Relaxed surfaces of Ag2ZnSnS4 (I-4)

Miller indices refer to the conventional cell with roughly a = 5.8 Å, c = 10.9 Å. A slab's termination, or an adsorbate's site, needn't be the most stable one. Unless it was free, the lattice is the bulk crystal's, which may come from another functional.

A (101) slab (6 Ag, 12 S, 3 Sn and 3 Zn atoms), relaxed in r2SCAN with the first 10 atoms held:
24
Lattice="5.8178 0 0 -2.9089 6.1608 0 0 0 29.0291" pbc="T T F"
S 1.485 5.405 11.572
Ag 2.909 3.414 12.328
S 1.302 1.509 12.924
Ag 0 5.808 13.611
S -1.485 3.888 14.405
Sn 0 2.04 14.893
S 4.516 0.107 15.541
Zn 2.909 4.434 16.175
S 1.485 2.658 16.701
Ag 2.909 0.667 17.457
S 0.963 4.184 7.572
Ag 2.786 5.595 8.052
Ag 2.643 2.814 8.821
S 1.52 0.564 9.3
Sn 0.046 4.783 9.735
S -1.286 2.858 10.386
Zn 0.009 1.016 11.098
S -1.612 4.935 18.008
Ag 0.133 3.28 18.873
S 4.472 1.236 19.371
Sn 2.963 5.493 20.061
Zn 2.638 1.631 20.654
S 1.627 3.655 20.826
S -1.32 6.135 21.72

A (100) slab (8 Ag, 16 S, 4 Sn and 4 Zn atoms), relaxed in r2SCAN:
32
Lattice="5.8178 0 0 0 10.8617 0 0 0 26.0961" pbc="T T F"
S 4.08 9.316 7.024
S 1.471 1.417 7.322
Sn 2.946 10.772 8.429
Ag 5.72 8.953 8.689
Zn 0.23 2.035 9.005
Ag 2.959 5.317 9.751
S 4.179 1.404 10.013
S 1.033 4.001 10.057
S 1.712 9.496 10.179
S 4.562 6.966 10.274
Ag 5.773 10.86 11.372
Ag 2.771 2.859 11.602
Zn 2.951 8.118 11.557
Sn 5.801 5.455 11.719
S 1.588 6.794 12.944
S 4.276 9.459 12.977
S 4.451 4.028 13.119
S 1.321 1.364 13.152
Sn 2.925 0.024 14.377
Zn 5.776 2.687 14.539
Ag 0.138 8.29 14.494
Ag 2.954 5.43 14.724
S 4.165 1.535 15.822
S 1.197 4.066 15.917
S 1.876 9.432 16.039
S 4.548 6.835 16.083
Ag 5.768 10.747 16.345
Zn 2.678 7.466 17.091
Ag 3.007 3.522 17.407
Sn 5.781 5.342 17.667
S 1.438 6.848 18.774
S 4.647 3.885 19.072

A (101) slab (12 Ag, 24 S, 6 Sn and 6 Zn atoms), relaxed in r2SCAN with the first 22 atoms held:
48
Lattice="6.813 0 0 -1.8451 10.5217 0 0 0 29.7854" pbc="T T F"
S -0.075 1.611 11.572
S 2.409 6.871 11.572
Ag 4.329 1.173 12.328
Ag 0 6.434 12.328
S 3.293 3.439 12.924
S -1.037 8.7 12.924
Ag 0.923 2.781 13.611
Ag 3.407 8.042 13.611
S -0.18 4.944 14.405
S 2.304 10.204 14.405
Sn 4.329 4.39 14.893
Sn 0 9.651 14.893
S 0.653 1.132 15.541
S 3.137 6.393 15.541
Zn 5.252 0.737 16.175
Zn 0.923 5.998 16.175
S 4.254 2.783 16.701
S -0.075 8.044 16.701
Ag 1.845 2.346 17.457
Ag 4.329 7.607 17.457
S 0.809 4.612 18.052
S 3.293 9.873 18.052
S 1.522 7.643 7.629
S 5.736 2.566 7.68
Ag 6.226 0.32 8.172
Ag -0.316 6.747 8.881
Ag 3.729 1.787 8.994
S 2.262 3.834 9.185
S 4.818 8.826 9.324
Sn 2.417 8.376 9.636
Sn 0.009 3.225 9.712
S 5.58 5.171 10.503
S 1.296 10.416 10.469
Zn 3.305 4.828 10.957
Zn -0.949 10.094 10.981
Ag 5.296 3.834 18.744
Ag 1.029 8.957 18.775
S 1.783 0.711 19.441
S 4.069 6.035 19.493
Sn 6.222 0.473 19.916
Sn 1.774 5.404 20.086
Zn 2.87 2.25 20.689
Zn 5.038 7.581 20.748
S 5.126 2.385 20.844
S 0.506 7.371 20.825
Ag 2.248 8.796 21.489
S 1.793 3.841 21.841
S 4.481 9.461 21.859

A (213) slab (10 Ag, 20 S, 5 Sn and 5 Zn atoms), relaxed in r2SCAN with the first 15 atoms held:
40
Lattice="6.813 0 0 2.484 12.7696 0 0 0 24.8009" pbc="T T F"
S 3.137 9.204 10.524
Sn 4.329 7.11 10.734
S 6.738 11.183 10.922
Zn 7.736 9.098 11.262
S 0.809 0.63 11.426
Ag 4.329 11.085 11.791
S 4.149 2.603 12.178
Ag 5.252 0.304 12.319
S 7.466 4.387 12.637
Sn 1.845 2.292 12.847
S 4.254 6.365 13.035
Zn 5.252 4.28 13.375
S 7.622 8.582 13.538
Ag 1.845 6.267 13.903
S 4.149 10.555 14.291
S 5.851 10.715 7.041
S 9.2 12.476 7.955
Ag 6.294 8.814 8.351
S 3.253 1.5 8.538
Ag 3.834 10.512 8.521
Sn 6.915 12.173 8.646
S 6.878 3.44 8.828
Zn 0.97 1.398 9.142
S 3.438 5.494 9.222
Ag 4.631 3.245 9.657
S 6.698 7.315 10.144
Ag 1.267 5.016 10.26
Ag 5.292 8.18 14.562
S 7.503 12.341 14.806
Zn 5.266 12.348 14.943
Sn 8.644 10.197 15.041
S 1.858 1.623 15.216
Ag 6.176 1.615 15.438
S 5.247 3.848 15.654
Ag 2.827 3.873 15.958
S 1.522 5.829 16.428
Zn 2.812 7.608 16.989
S 5.041 7.64 16.99
S 8.552 9.572 17.291
Sn 6.057 5.44 17.489

A (211) slab (10 Ag, 20 S, 5 Sn and 5 Zn atoms), relaxed in r2SCAN with the first 15 atoms held:
40
Lattice="6.813 0 0 -0.6388 10.6631 0 0 0 26.8179" pbc="T T F"
S 5.521 2.949 11.202
Sn 6.174 9.076 11.628
S 3.87 9.697 12.027
Ag 5.252 5.257 12.26
S 2.882 6.098 12.705
Ag 4.329 1.438 12.893
S 1.921 2.285 13.107
Zn 2.768 8.283 13.526
S 0.554 9 13.732
Sn 1.845 4.464 14.158
S 6.354 5.084 14.558
Ag 0.923 0.645 14.791
S 5.366 1.485 15.236
Ag 6.174 7.489 15.423
S 3.766 8.336 15.638
S 5.168 4.837 7.606
S 4.22 1.007 7.765
Ag 0.616 4.618 8.286
S 2.748 7.657 8.329
Ag 6.235 0.293 8.749
Zn 4.595 6.674 8.909
Sn 4.379 3.022 9.014
Ag 3.009 9.82 9.492
S 2.196 3.73 9.805
S 1.225 0.008 10.256
Ag 2.004 6.422 10.308
S 6.225 6.916 10.559
Zn 0.9 2.223 10.996
Zn 5.272 3.628 16.051
S 3.07 4.445 16.264
Sn 3.742 10.515 16.731
S 2.066 0.491 17.154
Ag 1.463 2.908 17.401
Ag 3.179 6.701 17.568
S 0.65 7.414 17.725
Zn -0.007 9.575 17.956
S 6.088 3.646 18.265
Sn 5.757 5.971 18.633
S 4.916 10.389 18.779
S 4.012 6.691 19.916
